Relaxed surfaces of IrTiPt6SiBe (I4mm)

Miller indices refer to the conventional cell with roughly a = 3.9 Å, c = 19.0 Å. A slab's termination, or an adsorbate's site, needn't be the most stable one. Unless it was free, the lattice is the bulk crystal's, which may come from another functional.

A (001) slab (2 Be, 2 Ir, 12 Pt, 2 Si and 2 Ti atoms), relaxed in r2SCAN with the first 10 atoms held:
20
Lattice="3.91 0 0 0 3.91 0 0 0 32.3975" pbc="T T F"
Si 1.955 1.955 12.731
Pt 1.955 0 14.148
Pt 0 1.955 14.148
Be 0 0 15.494
Pt 1.955 0 16.904
Pt 0 1.955 16.904
Ir 0 0 18.829
Ti 1.955 1.955 18.785
Pt 1.955 0 20.79
Pt 0 1.955 20.79
Pt 1.955 0 7.441
Pt 0 1.955 7.441
Ti 0 0 9.24
Ir 1.955 1.955 9.246
Pt 1.955 0 11.233
Pt 0 1.955 11.233
Si 0 0 22.336
Pt 1.955 0 23.798
Pt 0 1.955 23.798
Be 1.955 1.955 24.859

A (001) slab (4 Be, 4 Ir, 24 Pt, 4 Si and 4 Ti atoms), relaxed in r2SCAN with the first 24 atoms held:
40
Lattice="5.5296 0 0 0 5.5296 0 0 0 33.8074" pbc="T T F"
Pt 1.382 1.382 12.646
Pt 4.147 1.382 12.646
Pt 1.382 4.147 12.646
Pt 4.147 4.147 12.646
Si 0 0 14.141
Si 2.765 2.765 14.141
Pt 1.382 1.382 15.558
Pt 4.147 1.382 15.558
Pt 1.382 4.147 15.558
Pt 4.147 4.147 15.558
Be 2.765 0 16.904
Be 0 2.765 16.904
Pt 1.382 1.382 18.314
Pt 4.147 1.382 18.314
Pt 1.382 4.147 18.314
Pt 4.147 4.147 18.314
Ti 0 0 20.195
Ir 2.765 0 20.239
Ir 0 2.765 20.239
Ti 2.765 2.765 20.195
Pt 1.382 1.382 22.199
Pt 4.147 1.382 22.199
Pt 1.382 4.147 22.199
Pt 4.147 4.147 22.199
Be 0 0 7.834
Pt 1.415 1.415 8.784
Pt 4.114 1.415 8.784
Pt 1.415 4.114 8.784
Pt 4.114 4.114 8.784
Ir 0 0 10.635
Ti 2.765 0 10.649
Ti 0 2.765 10.649
Ir 2.765 2.765 10.707
Si 2.765 0 23.775
Si 0 2.765 23.775
Pt 1.353 1.353 25.174
Pt 4.176 1.353 25.174
Pt 1.353 4.176 25.174
Pt 4.176 4.176 25.174
Be 2.765 2.765 26.107

A (116) slab (5 Be, 5 Ir, 30 Pt, 5 Si and 5 Ti atoms), relaxed in r2SCAN with the first 10 atoms held:
50
Lattice="5.5296 0 0 0 12.6519 0 0 0 23.5108" pbc="T T F"
Pt 1.382 3.035 11.526
Pt 4.147 3.035 11.526
Be 2.765 1.064 11.645
Ir 0 5.395 11.744
Ti 2.765 5.362 11.715
Pt 1.382 11.793 11.806
Pt 4.147 11.793 11.806
Si 2.765 9.817 11.921
Pt 1.382 7.782 11.985
Pt 4.147 7.782 11.985
Pt 1.364 6.728 7.41
Pt 4.165 6.728 7.41
Pt 1.348 2.75 7.606
Pt 4.182 2.75 7.606
Be 2.765 4.599 7.556
Ir 0 9.008 7.616
Si 2.765 0.796 7.665
Ti 2.765 9.001 7.745
Pt 1.395 11.393 7.828
Pt 4.135 11.393 7.828
Pt 1.369 4.822 9.435
Pt 4.161 4.822 9.435
Be 0 2.849 9.522
Ti 0 7.194 9.603
Pt 1.392 0.948 9.692
Pt 4.138 0.948 9.692
Ir 2.765 7.174 9.668
Si 0 11.65 9.783
Pt 1.371 9.588 9.955
Pt 4.158 9.588 9.955
Pt 1.376 1.247 13.554
Pt 4.154 1.247 13.554
Ti 0 3.572 13.848
Ir 2.765 3.624 13.829
Be 0 11.897 13.764
Pt 1.387 9.996 13.928
Pt 4.142 9.996 13.928
Pt 1.38 5.979 14.049
Pt 4.149 5.979 14.049
Si 0 8.029 14.054
Ti 2.765 1.781 15.734
Pt 1.383 12.149 15.654
Pt 4.147 12.149 15.654
Be 2.765 10.078 15.824
Ir 0 1.847 15.869
Pt 1.389 8.15 15.994
Pt 4.14 8.15 15.994
Pt 1.359 4.107 16.105
Pt 4.171 4.107 16.105
Si 2.765 6.194 16.107

A (114) slab (5 Be, 5 Ir, 30 Pt, 5 Si and 5 Ti atoms), relaxed in r2SCAN with the first 16 atoms held:
50
Lattice="5.5296 0 0 2.7648 11.0386 0 0 0 26.1424" pbc="T T F"
Pt 4.147 5.902 11.124
Pt 6.912 5.902 11.124
Be 5.53 3.989 11.614
Pt 1.382 2.132 12.136
Pt 4.147 2.132 12.136
Si 5.53 0.213 12.622
Pt 4.147 9.265 13.07
Pt 6.912 9.265 13.07
Ti 2.765 6.838 13.262
Ir 5.53 6.876 13.285
Pt 1.382 4.517 13.516
Pt 4.147 4.517 13.516
Be 2.765 2.604 14.007
Pt 1.382 0.747 14.529
Pt 4.147 0.747 14.529
Si 5.53 9.867 15.015
Pt 1.398 4.916 7.485
Pt 4.132 4.916 7.485
Si 5.53 2.963 7.818
Pt 1.369 0.989 8.313
Pt 4.161 0.989 8.313
Pt 4.177 7.371 8.639
Pt 6.882 7.371 8.639
Ir 5.53 9.633 8.582
Ti 2.765 9.658 8.656
Be 2.765 5.426 9.254
Pt 1.379 3.51 9.756
Pt 4.151 3.51 9.756
Si 2.765 1.596 10.18
Pt 4.156 10.656 10.734
Pt 6.903 10.656 10.734
Ir 2.765 8.243 10.841
Ti 5.53 8.239 10.796
Pt 4.144 7.905 15.444
Pt 6.915 7.905 15.444
Ir 2.765 5.544 15.648
Ti 5.53 5.483 15.687
Pt 1.372 3.137 15.829
Pt 4.158 3.137 15.829
Be 5.53 1.124 16.438
Pt 4.129 10.284 17.011
Pt 6.93 10.284 17.011
Si 2.765 8.375 17.46
Pt 4.173 6.421 17.83
Pt 6.886 6.421 17.83
Ti 2.765 4.083 17.867
Ir 5.53 4.186 17.97
Pt 1.346 1.822 18.191
Pt 4.183 1.822 18.191
Be 2.765 0.122 18.483

A (118) slab (6 Be, 6 Ir, 36 Pt, 6 Si and 6 Ti atoms), relaxed in r2SCAN with the first 25 atoms held:
60
Lattice="5.5296 0 0 2.7648 14.6144 0 0 0 25.3812" pbc="T T F"
Pt 4.147 12.563 10.687
Pt 6.912 12.563 10.687
Be 5.53 14.489 10.802
Pt 1.382 1.843 10.965
Pt 4.147 1.843 10.965
Ti 2.765 4.119 11.484
Ir 5.53 4.148 11.518
Pt 1.382 6.475 12.098
Pt 4.147 6.475 12.098
Si 2.765 8.499 12.325
Pt 4.147 10.471 12.494
Pt 6.912 10.471 12.494
Be 2.765 12.397 12.609
Pt 4.147 14.365 12.772
Pt 6.912 14.365 12.772
Ti 5.53 2.026 13.292
Ir 2.765 2.056 13.326
Pt 1.382 4.383 13.905
Pt 4.147 4.383 13.905
Si 5.53 6.406 14.133
Pt 4.147 8.379 14.301
Pt 6.912 8.379 14.301
Be 5.53 10.305 14.416
Pt 4.147 12.273 14.58
Pt 6.912 12.273 14.58
Pt 1.376 6.215 7.446
Pt 4.153 6.215 7.446
Ir 5.53 8.367 7.96
Ti 2.765 8.396 8.114
Pt 4.135 10.683 8.51
Pt 6.924 10.683 8.51
Si 2.765 12.733 8.664
Pt 1.42 0.045 8.878
Pt 4.109 0.045 8.878
Be 5.53 1.897 9.043
Pt 1.388 3.932 9.181
Pt 4.142 3.932 9.181
Ir 2.765 6.214 9.702
Ti 5.53 6.223 9.656
Pt 4.162 8.563 10.36
Pt 6.897 8.563 10.36
Si 5.53 10.622 10.478
Ir 2.765 14.596 15.143
Ti 5.53 14.535 15.152
Pt 1.39 2.281 15.67
Pt 4.139 2.281 15.67
Si 2.765 4.4 15.96
Pt 1.399 6.404 16.193
Pt 4.131 6.404 16.193
Be 2.765 8.312 16.236
Pt 4.159 10.24 16.367
Pt 6.9 10.24 16.367
Ti 2.765 12.506 16.795
Ir 5.53 12.548 16.932
Pt 1.414 0.14 17.468
Pt 4.116 0.14 17.468
Si 5.53 2.147 17.737
Be 5.53 5.772 17.813
Pt 1.402 4.069 17.886
Pt 4.128 4.069 17.886
